Relaxed point defects in InGa3O6 (P-1)

Each is one defect in a periodic cell, named by the atoms that it adds and removes. Nearby atoms may have rearranged, and its site needn't be the most stable one. Unless it was free, the lattice is the bulk crystal's, which may come from another functional.

One O vacancy (Ga24In8O47, charge +2), loosely relaxed in r2SCAN:
79
Lattice="-1.5567 7.6273 5.7472 7.8811 6.3026 0.0064 -7.8362 4.9696 -5.7348" pbc="T T T"
O -3.189 9.089 -5.295
In -6.354 7.141 -4.7
O -1.583 11.538 -4.444
O -6.251 5.13 -4.197
Ga -0.024 10.582 -4.073
Ga -3.083 10.493 -4.04
O -7.976 7.539 -3.466
O -1.748 7.505 -3.513
O -1.665 3.685 -2.368
O -0.164 9.952 -2.359
O -6.383 9.994 -2.319
O -2.995 9.991 -2.284
O 3.317 9.998 -2.281
Ga -1.654 7.134 -1.706
Ga 4.691 7.12 -1.654
Ga -3.028 13.279 -1.731
Ga 0.043 13.41 -1.67
Ga 1.613 6.985 -1.649
O 1.628 12.441 -1.599
O -0.045 6.189 -1.541
O -4.669 12.471 -1.476
O -3.121 6.013 -1.415
O -1.473 12.33 -1.388
O 3.196 6.05 -1.299
In 0 4.107 -1.151
In 1.535 10.308 -1.215
Ga -3.071 4.058 -1.13
In -4.7 10.345 -1.115
Ga -7.8 10.391 -1.06
Ga -1.544 10.379 -1.05
Ga -4.725 6.524 -0.672
O -0.1 2.034 -0.387
O -1.52 8.434 -0.373
O 4.774 8.476 -0.377
O -3.061 14.613 -0.407
O 0.127 14.738 -0.365
O 1.538 8.324 -0.34
O -6.174 14.685 -0.252
O -4.759 8.307 -0.229
O -3.055 10.61 0.334
O 3.194 10.799 0.262
O -1.617 4.19 0.356
O 1.672 4.229 0.408
O -6.316 10.492 0.385
O -0.02 10.471 0.364
O -1.44 16.887 0.366
Ga -4.513 14.716 0.834
Ga 0.01 8.526 1.041
Ga 6.27 8.551 1.04
In 3.164 8.549 1.095
Ga 1.608 14.882 1.107
In -3.101 8.605 1.206
In -1.475 14.838 1.162
O -0.006 6.567 1.304
O 1.655 12.833 1.272
O -3.177 6.449 1.414
O -4.717 12.88 1.36
O 3.172 6.463 1.509
O -1.483 12.75 1.49
Ga -1.541 5.545 1.647
Ga 1.541 5.614 1.685
Ga -6.217 11.805 1.7
Ga 0.093 11.799 1.676
Ga -3.121 11.921 1.657
Ga 3.143 11.832 1.861
O -4.844 8.918 2.332
O -1.375 8.902 2.33
O 1.473 8.926 2.287
O 4.85 8.954 2.288
O 0.196 15.188 2.361
O 6.457 11.446 3.44
O 0.209 11.419 3.482
O 3.04 11.261 3.551
Ga -1.514 8.321 4.06
Ga 1.58 8.419 4.051
O 4.719 13.791 4.187
O 0.063 7.404 4.436
In 4.777 11.741 4.661
Ga 1.608 11.745 4.772

One O vacancy (Ga24In8O47), loosely relaxed in r2SCAN:
79
Lattice="-1.5567 7.6273 5.7472 7.8811 6.3026 0.0064 -7.8362 4.9696 -5.7348" pbc="T T T"
O -3.179 9.107 -5.316
Ga -3.043 7.108 -4.836
In -6.094 7.266 -4.367
O -1.56 11.521 -4.401
O -6.232 5.12 -4.233
Ga 0.016 10.594 -4.063
Ga -3.061 10.48 -4.04
O -1.746 7.497 -3.486
O -7.978 7.534 -3.427
O -1.693 3.735 -2.299
O -6.391 10.029 -2.318
O -2.982 9.996 -2.274
O -0.104 10.008 -2.322
O 3.316 9.996 -2.263
Ga -4.731 7.098 -1.897
Ga 1.617 7.008 -1.658
Ga -1.627 7.063 -1.69
Ga 4.699 7.124 -1.697
Ga -3.053 13.288 -1.694
Ga -0.005 13.371 -1.647
O -0.018 6.151 -1.523
O -4.69 12.467 -1.475
O -3.179 6.079 -1.383
O 1.573 12.446 -1.443
O 3.194 6.067 -1.306
O -1.516 12.319 -1.32
In 0.013 4.059 -1.075
In -4.7 10.373 -1.1
In 1.589 10.379 -1.102
Ga -3.129 4.121 -1.046
Ga -7.814 10.387 -1.04
Ga -1.523 10.362 -1.047
O -4.769 8.308 -0.389
O -1.487 8.414 -0.395
O 4.817 8.448 -0.386
O -3.123 14.621 -0.377
O 0.092 14.733 -0.367
O 0.003 2.029 -0.288
O 1.527 8.32 -0.331
O -1.623 4.186 0.389
O 1.683 4.282 0.389
O -6.329 10.458 0.391
O -0.042 10.457 0.409
O -3.05 10.569 0.359
O 3.239 10.578 0.367
O -1.468 16.884 0.373
Ga 6.33 8.514 1.045
Ga 1.596 14.788 1.036
In -3.116 8.495 1.094
Ga 0 8.516 1.071
In 3.193 8.536 1.12
In -1.506 14.84 1.156
O -0.015 6.553 1.322
O -4.72 12.835 1.346
O 1.564 12.842 1.362
O -3.108 6.427 1.526
O 3.199 6.459 1.527
O -1.525 12.745 1.508
Ga -1.518 5.503 1.704
Ga 1.558 5.637 1.679
Ga -6.234 11.773 1.709
Ga 0.053 11.801 1.709
Ga -3.141 11.874 1.694
Ga 3.134 11.901 1.679
O -4.838 8.85 2.257
O -1.428 8.876 2.331
O 1.46 8.857 2.297
O 4.895 8.888 2.312
O 0.189 15.178 2.339
O 3.032 11.363 3.445
O 0.171 11.36 3.49
O 6.462 11.365 3.48
Ga -1.513 8.371 4.104
Ga 1.546 8.416 4.076
O 4.732 13.82 4.258
O 0.038 7.374 4.409
In 4.739 11.741 4.619
Ga 1.614 11.733 4.711
O 1.676 9.75 5.405

One O vacancy (Ga24In8O47, charge +1, atomic moments summing to 0.6 μB), relaxed in r2SCAN:
79
Lattice="-1.5567 7.6273 5.7472 7.8811 6.3026 0.0064 -7.8362 4.9696 -5.7348" pbc="T T T"
O -3.184 9.091 -5.312
In -6.258 7.199 -4.577
O -1.565 11.519 -4.402
O -6.235 5.129 -4.21
Ga 0.004 10.58 -4.055
Ga -3.065 10.471 -4.036
O -1.754 7.504 -3.497
O -7.984 7.539 -3.447
O -1.702 3.732 -2.311
O -6.375 9.995 -2.313
O -2.988 9.978 -2.269
O -0.109 9.997 -2.318
O 3.312 10.021 -2.261
Ga -4.705 7.029 -1.662
Ga 1.624 7.009 -1.652
Ga -1.606 7.102 -1.699
Ga 4.7 7.115 -1.687
Ga -3.045 13.282 -1.708
Ga -0.015 13.4 -1.661
O -0.016 6.167 -1.53
O -4.686 12.48 -1.462
O 1.572 12.455 -1.513
O -3.14 6.074 -1.374
O 3.194 6.064 -1.299
O -1.505 12.322 -1.337
In -0.003 4.083 -1.106
In -4.696 10.389 -1.095
In 1.582 10.364 -1.105
Ga -3.125 4.094 -1.046
Ga -7.804 10.381 -1.041
Ga -1.525 10.367 -1.041
O -1.493 8.423 -0.384
O 4.806 8.444 -0.383
O -3.092 14.62 -0.395
O 0.107 14.732 -0.362
O -0.039 2.025 -0.331
O -4.762 8.326 -0.337
O 1.528 8.318 -0.327
O -1.622 4.182 0.379
O 1.681 4.258 0.398
O -6.325 10.467 0.394
O -0.034 10.464 0.403
O -3.052 10.583 0.36
O 3.235 10.587 0.357
O -1.461 16.886 0.373
Ga -4.552 14.725 0.859
Ga 6.295 8.514 1.039
In -3.104 8.519 1.135
Ga 0.009 8.514 1.065
In 3.182 8.533 1.121
Ga 1.595 14.802 1.071
In -1.493 14.842 1.161
O -0.009 6.55 1.325
O 1.572 12.843 1.348
O -4.727 12.861 1.359
O -3.112 6.434 1.52
O 3.195 6.453 1.536
O -1.517 12.75 1.512
Ga -1.521 5.506 1.692
Ga 1.556 5.622 1.688
Ga -6.227 11.777 1.71
Ga 0.061 11.799 1.711
Ga -3.14 11.892 1.689
Ga 3.136 11.891 1.692
O -4.837 8.868 2.277
O -1.408 8.89 2.331
O 1.46 8.871 2.299
O 4.885 8.902 2.306
O 0.191 15.196 2.351
O 3.032 11.347 3.455
O 0.174 11.363 3.499
O 6.475 11.37 3.473
Ga -1.513 8.344 4.079
Ga 1.551 8.416 4.066
O 4.731 13.811 4.249
O 0.047 7.379 4.427
In 4.751 11.738 4.61
Ga 1.619 11.743 4.713
O 1.669 9.734 5.439

One interstitial In atom (Ga24In9O48, charge +3), loosely relaxed in r2SCAN:
81
Lattice="-1.5567 7.6273 5.7472 7.8811 6.3026 0.0064 -7.8362 4.9696 -5.7348" pbc="T T T"
O -3.157 9.134 -5.335
Ga -3.139 7.176 -4.664
In -6.206 7.204 -4.619
O -1.576 11.529 -4.455
O -6.235 5.137 -4.241
Ga 0.024 10.626 -4.155
Ga -3.131 10.548 -4.137
O -7.987 7.692 -3.57
O -1.65 7.496 -3.404
O -4.532 7.614 -3.402
O -6.412 9.978 -2.351
O -0.126 9.973 -2.413
O -1.706 3.612 -2.304
O 3.202 9.816 -2.348
O -2.937 10.056 -2.338
Ga -1.561 8.839 -2.196
Ga -3.135 13.478 -1.754
Ga 0.056 13.573 -1.794
O 0.138 5.9 -1.689
Ga 1.663 6.922 -1.664
Ga -4.703 6.962 -1.69
O 1.513 12.45 -1.59
O -3.324 5.777 -1.452
O -4.646 12.443 -1.548
O -1.511 12.556 -1.522
O 3.237 5.992 -1.322
In 0.104 3.839 -1.221
In -4.703 10.348 -1.178
In 1.558 10.359 -1.169
Ga -3.253 3.88 -1.147
Ga -7.767 10.369 -0.985
In -1.553 6.3 -0.634
O -0.046 1.912 -0.362
O -4.677 8.304 -0.377
O 1.433 8.27 -0.366
O -1.494 8.37 -0.372
O 4.799 8.362 -0.402
Ga -1.537 11.182 -0.362
O -3.172 14.599 -0.268
O 0.166 14.721 -0.349
O -1.588 4.195 0.286
O 1.683 4.236 0.291
O 3.178 10.496 0.313
O -6.282 10.452 0.364
O 0.019 10.515 0.406
O -3.125 10.624 0.399
O -1.431 16.851 0.396
Ga 6.291 8.477 0.979
Ga 1.632 14.79 1.045
Ga 0.031 8.5 1.081
In 3.143 8.502 1.102
In -1.491 14.759 1.132
O -0.128 6.417 1.247
In -3.122 8.521 1.179
O -1.49 12.547 1.288
O 1.717 12.83 1.296
O -2.946 6.336 1.359
O -4.75 12.86 1.366
O 3.113 6.445 1.505
Ga 1.509 5.528 1.619
Ga 3.259 11.823 1.637
Ga -6.244 11.773 1.673
Ga -3.229 11.944 1.79
Ga 0.236 11.855 1.76
Ga -1.493 5.188 1.878
O 4.874 9.009 2.229
O 1.444 8.803 2.284
O -4.828 8.86 2.273
O -1.392 8.893 2.295
O 0.195 15.043 2.314
O 0.294 11.218 3.431
O 3.129 11.309 3.401
O 6.469 11.181 3.623
Ga -1.485 8.257 4.03
Ga 3.167 14.65 4.032
Ga 1.578 8.387 4.068
O 4.764 13.727 4.125
O 0.068 7.322 4.383
Ga 1.684 11.667 4.685
In 4.742 11.703 4.71
O 1.697 9.733 5.356

One interstitial In atom (Ga24In9O48, charge +1), loosely relaxed in r2SCAN:
81
Lattice="-1.5567 7.6273 5.7472 7.8811 6.3026 0.0064 -7.8362 4.9696 -5.7348" pbc="T T T"
O -3.127 9.181 -5.347
Ga 0.21 11.206 -5.246
Ga -3.085 7.175 -4.695
O -1.513 11.559 -4.547
In -6.148 7.354 -4.425
O -6.165 5.223 -4.249
Ga -3.007 10.543 -4.074
O -1.507 7.419 -3.533
O -7.995 7.504 -3.45
O -4.375 7.663 -3.36
In 0.067 9.079 -3.251
O -6.405 10.023 -2.371
O 3.327 9.978 -2.308
O -2.917 10.209 -2.267
O -1.701 3.485 -2.231
O -0.222 11.046 -2.104
Ga -0.007 13.013 -1.779
Ga -4.518 6.995 -1.657
Ga -1.5 7.015 -1.697
Ga 1.644 6.961 -1.716
Ga -3.234 13.339 -1.66
O -4.836 12.476 -1.461
O 1.773 12.494 -1.49
O 3.201 6.021 -1.359
O 0.051 6.089 -1.374
O -2.995 5.98 -1.333
In -4.721 10.384 -1.17
In 0.02 4.014 -1.107
Ga -7.82 10.202 -1.116
In 1.611 10.421 -1.128
Ga -3.133 4.01 -1.038
Ga -1.588 10.566 -0.895
O -1.708 12.627 -0.885
O -1.483 8.451 -0.48
O 0.16 14.597 -0.491
O -4.738 8.336 -0.384
O 1.547 8.297 -0.376
O 4.763 8.4 -0.365
O -3.261 14.687 -0.363
O 0.005 1.847 -0.306
O -1.435 16.95 0.27
O -1.599 4.104 0.394
O 1.646 4.306 0.378
O -6.376 10.431 0.351
O 0.001 10.429 0.423
O -3.116 10.553 0.36
O 3.258 10.559 0.352
In -1.499 14.233 0.783
Ga 0.01 8.495 0.947
In -3.141 8.474 1.037
Ga 1.588 14.72 0.974
In 3.133 8.525 1.127
Ga 6.25 8.529 1.093
O 1.546 12.753 1.349
O -0.06 6.582 1.36
O -4.661 12.814 1.399
O -3.11 6.416 1.502
O 3.202 6.454 1.511
Ga 1.544 5.682 1.642
Ga -1.529 5.473 1.66
Ga -6.214 11.783 1.655
Ga 3.139 11.873 1.677
Ga 0.133 11.617 1.83
Ga -3.199 11.729 1.793
O -1.512 12.476 1.859
O -1.444 9.025 2.144
O -4.87 8.798 2.233
O 0.081 14.944 2.188
O 1.39 8.813 2.294
O 4.833 8.843 2.342
O 3.027 11.308 3.423
O 6.434 11.304 3.43
O 0.217 11.149 3.591
Ga -1.574 8.479 3.815
Ga 3.136 14.735 4.035
Ga 1.437 8.484 4.104
O 4.766 13.828 4.179
O -0.133 7.43 4.472
In 4.723 11.725 4.571
Ga 1.653 11.707 4.755
O 1.667 9.769 5.448

One interstitial In atom (Ga24In9O48, charge +2, atomic moments summing to 0.8 μB), loosely relaxed in r2SCAN:
81
Lattice="-1.5567 7.6273 5.7472 7.8811 6.3026 0.0064 -7.8362 4.9696 -5.7348" pbc="T T T"
O -3.098 9.163 -5.346
Ga 0.17 11.264 -5.253
Ga -3.078 7.176 -4.702
In -6.133 7.342 -4.453
O -1.521 11.587 -4.483
O -6.192 5.219 -4.248
Ga -3.02 10.542 -4.079
O -7.98 7.539 -3.48
O -1.485 7.469 -3.478
O -4.377 7.643 -3.358
In 0.008 8.997 -3.42
O -6.406 10.016 -2.359
O 3.29 10.007 -2.295
O -2.918 10.181 -2.279
O -1.703 3.491 -2.225
O -0.141 10.53 -2.167
Ga 0.03 13.27 -1.759
Ga 1.651 6.924 -1.653
Ga -4.57 6.996 -1.655
Ga 4.706 7.107 -1.697
Ga -3.181 13.279 -1.677
Ga -1.549 6.97 -1.649
O -4.803 12.463 -1.468
O 1.675 12.504 -1.524
O 3.216 6.009 -1.364
O 0.035 6.071 -1.422
O -3.057 5.968 -1.323
In -4.715 10.371 -1.173
In 0.014 4.004 -1.09
Ga -7.808 10.304 -1.11
O -1.559 12.535 -1.052
Ga -3.139 4.003 -1.039
In 1.641 10.458 -1.044
Ga -1.568 10.482 -0.919
O -1.478 8.422 -0.477
O -4.77 8.325 -0.371
O 1.514 8.32 -0.407
O 4.747 8.407 -0.357
O -3.217 14.623 -0.354
O 0.15 14.685 -0.435
O -0.001 1.847 -0.316
O -3.099 10.553 0.336
O -1.444 17.011 0.253
O -1.608 4.111 0.393
O 1.655 4.301 0.372
O 0 10.444 0.421
O -6.369 10.463 0.375
O 3.259 10.581 0.38
In -1.493 14.174 0.776
Ga 0.008 8.491 0.947
In -3.152 8.471 1.033
Ga 1.583 14.799 1.02
In 3.134 8.528 1.143
Ga 6.231 8.551 1.101
O -0.053 6.572 1.343
O -4.64 12.831 1.414
O 1.514 12.816 1.373
O -3.11 6.425 1.525
O 3.193 6.454 1.493
Ga 1.543 5.666 1.649
Ga -1.529 5.475 1.667
Ga -6.212 11.83 1.669
Ga 3.123 11.913 1.69
Ga 0.138 11.607 1.839
Ga -3.211 11.696 1.794
O -1.52 12.45 1.815
O -1.45 9.026 2.13
O -4.871 8.829 2.254
O 1.392 8.827 2.283
O 0.01 15.11 2.279
O 4.832 8.88 2.35
O 3.016 11.302 3.419
O 6.454 11.299 3.441
O 0.208 11.158 3.598
Ga -1.562 8.473 3.798
Ga 1.471 8.481 4.089
O 4.78 13.824 4.215
O -0.107 7.445 4.451
In 4.721 11.697 4.543
Ga 1.657 11.698 4.757
O 1.692 9.764 5.439

Ga in place of one In atom (Ga25In7O48), relaxed in r2SCAN:
80
Lattice="-1.5567 7.6273 5.7472 7.8811 6.3026 0.0064 -7.8362 4.9696 -5.7348" pbc="T T T"
O -3.184 9.125 -5.335
Ga -6.246 7.191 -4.655
Ga -3.185 7.179 -4.681
O -1.565 11.531 -4.416
O -6.247 5.251 -4.297
Ga -4.696 4.245 -4.067
Ga 0.033 10.639 -4.077
Ga -3.065 10.475 -4.04
O -7.828 7.483 -3.529
O -4.699 7.486 -3.488
O -1.73 7.534 -3.453
O -1.696 3.721 -2.311
O -6.384 10.003 -2.29
O -2.967 10.036 -2.263
O -0.086 10.05 -2.337
O 3.302 10.071 -2.29
Ga -4.692 7.014 -1.702
Ga 1.63 6.991 -1.66
Ga -1.591 7.086 -1.678
Ga 4.706 7.084 -1.68
Ga -3.047 13.32 -1.656
Ga 0.048 13.411 -1.715
O -0.004 6.146 -1.501
O -4.686 12.48 -1.509
O 1.592 12.446 -1.437
O 3.192 6.036 -1.301
O -3.12 6.065 -1.338
O -1.475 12.371 -1.345
Ga -3.125 4.093 -1.054
In 0.007 4.058 -1.101
In -4.695 10.397 -1.095
Ga -1.508 10.401 -1.05
In 1.592 10.366 -1.095
Ga -7.81 10.378 -1.036
O -4.756 8.329 -0.358
O -1.474 8.431 -0.385
O 4.815 8.433 -0.39
O 0.101 14.733 -0.378
O 0.045 2.005 -0.31
O 1.541 8.313 -0.339
O -3.177 14.63 -0.331
O -1.612 4.159 0.391
O 1.641 4.158 0.413
O -6.33 10.488 0.413
O -0.035 10.467 0.4
O -3.04 10.584 0.359
O 3.25 10.564 0.367
O -1.447 16.905 0.375
In -3.105 8.517 1.118
Ga 0.017 8.496 1.061
In 3.203 8.506 1.14
Ga 6.345 8.517 1.054
In -1.534 14.846 1.144
Ga 1.595 14.813 1.063
O 0.005 6.518 1.327
O -4.708 12.855 1.325
O 1.581 12.85 1.357
O -3.108 6.429 1.524
O 3.171 6.417 1.514
O -1.528 12.755 1.511
Ga -1.52 5.499 1.699
Ga 1.555 5.533 1.686
Ga 0.057 11.82 1.692
Ga -3.152 11.899 1.686
Ga 3.137 11.885 1.691
O -4.833 8.845 2.282
O -1.407 8.861 2.327
O 1.464 8.867 2.284
O 4.921 8.878 2.322
O 0.174 15.168 2.338
O 3.028 11.329 3.445
O 6.46 11.327 3.476
O 0.165 11.381 3.474
Ga -1.498 8.332 4.085
Ga 1.547 8.424 4.064
O 4.746 13.792 4.252
O 0.051 7.351 4.386
In 4.732 11.709 4.636
Ga 1.603 11.693 4.719
O 1.553 9.736 5.402

Ga in place of one In atom (Ga25In7O48, charge +2), loosely relaxed in r2SCAN:
80
Lattice="-1.5567 7.6273 5.7472 7.8811 6.3026 0.0064 -7.8362 4.9696 -5.7348" pbc="T T T"
O -3.211 9.09 -5.368
Ga -6.091 7.333 -4.863
Ga -3.151 7.07 -4.695
O -1.707 11.505 -4.495
Ga -3.166 10.426 -4.068
Ga -0.173 10.611 -4.033
O -6.962 5.897 -3.883
O -4.686 7.429 -3.53
O -1.734 7.497 -3.463
O 0.088 13.386 -3.469
O -1.691 3.754 -2.33
O -6.423 10.002 -2.316
O -2.975 9.979 -2.301
O -0.106 10 -2.324
O 3.31 10.152 -2.208
Ga -4.682 6.978 -1.731
Ga 1.65 7.019 -1.686
Ga -1.578 7.103 -1.677
Ga -3.053 13.329 -1.674
O -4.677 12.459 -1.551
O 0.019 6.173 -1.531
Ga 0.033 13.282 -1.514
O 3.235 6.075 -1.375
O -3.097 6.087 -1.31
O -1.517 12.314 -1.341
O 1.619 12.427 -1.307
In -4.691 10.372 -1.16
In 0.006 4.102 -1.129
In 1.577 10.336 -1.079
Ga -3.096 4.156 -0.988
Ga -7.82 10.41 -1.048
Ga -1.534 10.357 -1.045
O -4.759 8.308 -0.367
O -1.465 8.44 -0.382
O 4.807 8.476 -0.416
O 0.073 14.738 -0.384
O 0.035 2.063 -0.318
O 1.553 8.31 -0.337
O -3.159 14.617 -0.323
O -6.33 10.447 0.35
O -3.025 10.581 0.339
O -1.573 4.158 0.43
O 1.638 4.209 0.403
O -0.016 10.476 0.407
O 3.272 10.565 0.388
O -1.437 16.965 0.401
Ga 6.26 8.463 0.933
Ga 1.575 14.764 0.973
In -3.103 8.546 1.1
Ga 0.012 8.515 1.059
In 3.194 8.524 1.162
In -1.523 14.891 1.178
O -0.033 6.554 1.33
O -4.643 12.7 1.327
O 1.638 12.888 1.431
O 3.127 6.433 1.484
O -3.115 6.483 1.527
O -1.399 12.79 1.488
Ga -1.543 5.533 1.711
Ga 1.51 5.592 1.678
Ga 0.141 11.797 1.718
Ga -2.985 11.93 1.655
Ga 3.176 11.877 1.691
Ga -5.629 11.175 1.866
O -4.885 9.204 2.246
O -1.414 8.905 2.324
O 1.448 8.862 2.292
O 4.965 8.88 2.302
O 0.221 15.229 2.315
O 3.07 11.297 3.43
O 6.454 11.34 3.486
O 0.197 11.371 3.499
Ga 3.149 14.793 4.012
Ga -1.51 8.372 4.072
Ga 1.551 8.378 4.051
O 4.719 13.837 4.174
O 0.025 7.398 4.51
In 4.733 11.734 4.649
Ga 1.666 11.742 4.661
O 1.607 9.708 5.371

In in place of one Ga atom (Ga23In9O48), relaxed in r2SCAN:
80
Lattice="-1.5567 7.6273 5.7472 7.8811 6.3026 0.0064 -7.8362 4.9696 -5.7348" pbc="T T T"
O -3.174 9.149 -5.362
Ga -3.132 7.2 -4.672
In -6.237 7.205 -4.62
O -1.564 11.525 -4.355
O -6.234 5.131 -4.255
Ga -3.106 10.492 -4.078
Ga 0.027 10.575 -4.105
O -7.966 7.58 -3.482
O -1.679 7.524 -3.44
O -4.552 7.553 -3.412
O 0.014 9.932 -2.397
O -1.691 3.721 -2.306
O -6.416 10.005 -2.311
O -3.097 9.955 -2.339
O 3.341 10.029 -2.277
Ga -4.656 7.009 -1.664
Ga 1.637 7.001 -1.663
Ga -1.577 7.055 -1.67
Ga 4.704 7.099 -1.676
Ga -3.09 13.379 -1.671
Ga 0.036 13.476 -1.698
O 0.015 6.136 -1.52
O -4.681 12.461 -1.499
O 1.583 12.471 -1.519
O -3.104 6.041 -1.319
O 3.202 6.045 -1.326
O -1.5 12.498 -1.342
In 0.006 4.065 -1.107
In -4.737 10.372 -1.101
In 1.624 10.378 -1.122
Ga -3.108 4.086 -1.042
Ga -7.822 10.395 -1.033
In -1.523 10.407 -1.045
O 4.808 8.43 -0.374
O 0.121 14.759 -0.36
O -0.062 2.014 -0.342
O -4.761 8.31 -0.33
O -1.483 8.332 -0.317
O 1.535 8.314 -0.343
O -3.183 14.649 -0.318
O 3.251 10.586 0.348
O -1.463 16.88 0.341
O -1.621 4.169 0.384
O 1.657 4.284 0.351
O 0.074 10.45 0.45
O -6.331 10.477 0.404
O -3.155 10.566 0.416
Ga 0.017 8.49 1.076
In 3.173 8.539 1.121
Ga 6.294 8.519 1.06
In -1.515 14.822 1.135
Ga 1.601 14.812 1.069
In -3.117 8.506 1.153
O -0.017 6.535 1.345
O -4.714 12.87 1.346
O 1.585 12.852 1.34
O -3.11 6.427 1.544
O 3.158 6.463 1.49
O -1.516 12.716 1.491
Ga -1.524 5.489 1.697
Ga 1.546 5.592 1.679
Ga -6.216 11.816 1.696
Ga 0.083 11.81 1.719
Ga -3.164 11.91 1.702
Ga 3.138 11.891 1.679
O 1.458 8.841 2.298
O -4.843 8.859 2.295
O -1.409 8.894 2.333
O 4.866 8.924 2.31
O 0.183 15.155 2.331
O 3.029 11.328 3.422
O 6.457 11.342 3.476
O 0.174 11.352 3.485
Ga -1.513 8.339 4.075
Ga 1.563 8.417 4.071
O 4.736 13.797 4.255
O 0.045 7.378 4.416
In 4.726 11.713 4.615
Ga 1.62 11.715 4.7
O 1.659 9.762 5.361

In in place of one Ga atom (Ga23In9O48, charge +2), relaxed in r2SCAN:
80
Lattice="-1.5567 7.6273 5.7472 7.8811 6.3026 0.0064 -7.8362 4.9696 -5.7348" pbc="T T T"
O -3.148 9.115 -5.392
Ga -3.153 7.162 -4.695
In -6.232 7.185 -4.625
O -1.576 11.632 -4.54
Ga -0.074 10.621 -4.261
Ga -3.016 10.523 -4.235
O -6.335 5.094 -4.078
Ga -4.737 4.157 -3.994
O -1.695 7.274 -3.461
O -7.944 7.625 -3.5
O -4.549 7.604 -3.407
O -0.742 9.777 -2.653
O -2.278 9.797 -2.611
O -1.7 3.751 -2.286
O -6.393 9.999 -2.268
O 3.308 10.02 -2.228
Ga -4.657 7.019 -1.672
Ga 4.717 7.121 -1.676
Ga -3.084 13.394 -1.712
Ga 0.044 13.51 -1.729
Ga 1.639 6.994 -1.647
Ga -1.585 7.083 -1.639
O 0.01 6.157 -1.487
O -4.651 12.425 -1.511
O -1.488 12.485 -1.463
O 1.571 12.464 -1.5
O -3.117 6.063 -1.277
O 3.215 6.076 -1.264
In 0.017 4.082 -1.097
Ga -3.096 4.108 -1.011
Ga -7.857 10.386 -1.03
In -4.835 10.423 -0.969
In 1.712 10.437 -0.99
In -1.521 10.581 -0.688
O -0.033 2.036 -0.357
O -4.725 8.364 -0.37
O 1.518 8.36 -0.369
O 4.796 8.458 -0.382
O -1.47 8.395 -0.29
O -3.185 14.622 -0.339
O 0.114 14.742 -0.35
O -1.496 16.853 0.309
O -1.608 4.19 0.379
O 1.691 4.282 0.359
O 3.299 10.585 0.404
O -6.419 10.469 0.452
O 0.182 10.481 0.495
O -3.255 10.597 0.454
Ga 6.306 8.599 1.037
Ga 0.036 8.432 1.101
In 3.196 8.5 1.125
In -1.533 14.787 1.12
Ga 1.568 14.82 1.097
In -3.125 8.485 1.192
O -4.818 12.83 1.321
O 1.62 12.879 1.34
O 0.033 6.509 1.361
O -1.518 12.63 1.375
O -3.08 6.426 1.562
O 3.234 6.409 1.648
Ga -1.494 5.492 1.7
Ga 1.587 5.546 1.713
Ga 3.169 11.901 1.707
Ga 0.126 11.869 1.773
Ga -3.226 12.003 1.763
O 1.486 8.793 2.297
O -4.861 8.881 2.289
O -1.388 8.923 2.32
O 4.872 8.968 2.293
O 0.137 15.164 2.348
O 3 11.313 3.425
O 6.473 11.307 3.462
O 0.183 11.38 3.506
Ga -1.51 8.357 4.065
Ga 1.57 8.398 4.077
O 4.742 13.791 4.204
O 0.04 7.38 4.464
In 4.723 11.684 4.548
Ga 1.622 11.723 4.72
O 1.656 9.735 5.371

One Ga vacancy (Ga23In8O48, charge -3), loosely relaxed in r2SCAN:
79
Lattice="-1.5567 7.6273 5.7472 7.8811 6.3026 0.0064 -7.8362 4.9696 -5.7348" pbc="T T T"
O -3.177 9.139 -5.392
In -6.28 7.181 -4.65
Ga -3.163 7.197 -4.718
O -6.302 5.109 -4.252
O -1.551 11.491 -4.324
Ga -4.709 4.179 -4.044
Ga -3.051 10.39 -3.967
Ga -0.01 10.464 -4.011
O -4.608 7.517 -3.465
O -1.699 7.483 -3.536
O -7.974 7.609 -3.491
O 0.102 9.54 -2.485
O -3.094 9.624 -2.353
O -1.729 3.782 -2.286
O -6.335 10.053 -2.277
O 3.277 10.085 -2.251
Ga -4.667 7.028 -1.694
Ga 1.61 7.054 -1.694
Ga 4.705 7.084 -1.655
Ga -1.587 7.366 -1.714
Ga -2.996 13.273 -1.669
Ga -0.003 13.419 -1.704
O -0.035 6.251 -1.564
O -4.638 12.437 -1.489
O 1.579 12.463 -1.55
O -3.078 6.142 -1.364
O 3.176 6.072 -1.307
O -1.454 12.427 -1.329
Ga -3.149 4.181 -1.055
In -0.033 4.182 -1.114
In -4.554 10.347 -1.104
In 1.422 10.368 -1.134
Ga -7.778 10.386 -1.042
O -0.087 2.064 -0.355
O 4.825 8.444 -0.379
O -3.189 14.631 -0.378
O 0.129 14.763 -0.401
O -4.78 8.282 -0.315
O 1.595 8.3 -0.326
O -1.451 8.239 -0.152
O 3.256 10.607 0.333
O -1.469 16.863 0.302
O -1.638 4.219 0.386
O 1.647 4.298 0.355
O -6.32 10.471 0.404
O -3.29 10.58 0.545
O 0.203 10.407 0.572
Ga 1.635 14.807 1.041
Ga 0.013 8.542 1.071
In 3.193 8.538 1.105
Ga 6.289 8.515 1.062
In -3.059 8.595 1.129
In -1.503 14.825 1.107
O -4.782 12.891 1.338
O 1.567 12.858 1.313
O 0.054 6.54 1.372
O 3.242 6.444 1.517
O -1.542 12.749 1.53
O -3.121 6.473 1.587
Ga 3.128 11.921 1.642
Ga -1.507 5.577 1.66
Ga 1.613 5.601 1.704
Ga 0.046 11.812 1.684
Ga -3.204 11.953 1.702
O -4.822 8.804 2.313
O 1.5 8.77 2.317
O 4.874 8.918 2.314
O 0.221 15.094 2.28
O -1.383 8.887 2.413
O 3.005 11.376 3.401
O 6.487 11.409 3.443
O 0.139 11.442 3.493
Ga -1.513 8.325 4.127
Ga 1.605 8.37 4.081
O 4.736 13.786 4.326
O 0.064 7.384 4.467
In 4.732 11.682 4.574
Ga 1.604 11.745 4.692
O 1.635 9.764 5.325
